Relaxed crystal structures

La2In (P-6m2), relaxed in r2SCAN:
{"group": "P-6m2", "cell": {"a": 5.706, "c": 7.082}, "sites": [["La", "1a", 0, 0, 0], ["La", "1d", "1/3", "2/3", 0.5], ["La", "2i", "2/3", "1/3", 0.2278], ["In", "1b", 0, 0, 0.5], ["In", "1c", "1/3", "2/3", 0]]}

La2In (P63/mmc), no spin, relaxed in r2SCAN:
{"group": "P6_3/mmc", "cell": {"a": 5.639, "c": 7.156}, "sites": [["La", "2a", 0, 0, 0], ["La", "2c", "1/3", "2/3", 0.25], ["In", "2d", "1/3", "2/3", 0.75]]}

Pu2Sn (P63/mmc), relaxed in r2SCAN:
{"group": "P6_3/mmc", "cell": {"a": 5.427, "c": 6.526}, "sites": [["Pu", "2a", 0, 0, 0], ["Pu", "2c", "1/3", "2/3", 0.25], ["Sn", "2d", "1/3", "2/3", 0.75]]}

Pu2Ga (P63/mmc), relaxed in r2SCAN:
{"group": "P6_3/mmc", "cell": {"a": 5.177, "c": 6.308}, "sites": [["Pu", "2a", 0, 0, 0], ["Pu", "2c", "1/3", "2/3", 0.25], ["Ga", "2d", "1/3", "2/3", 0.75]]}

Pu2In (P63/mmc), relaxed in r2SCAN:
{"group": "P6_3/mmc", "cell": {"a": 5.448, "c": 6.538}, "sites": [["Pu", "2a", 0, 0, 0], ["Pu", "2c", "1/3", "2/3", 0.25], ["In", "2d", "1/3", "2/3", 0.75]]}

Pu (I4/mmm), relaxed in r2SCAN:
{"group": "I4/mmm", "cell": {"a": 3.199, "c": 4.685}, "sites": [["Pu", "2a", 0, 0, 0]]}
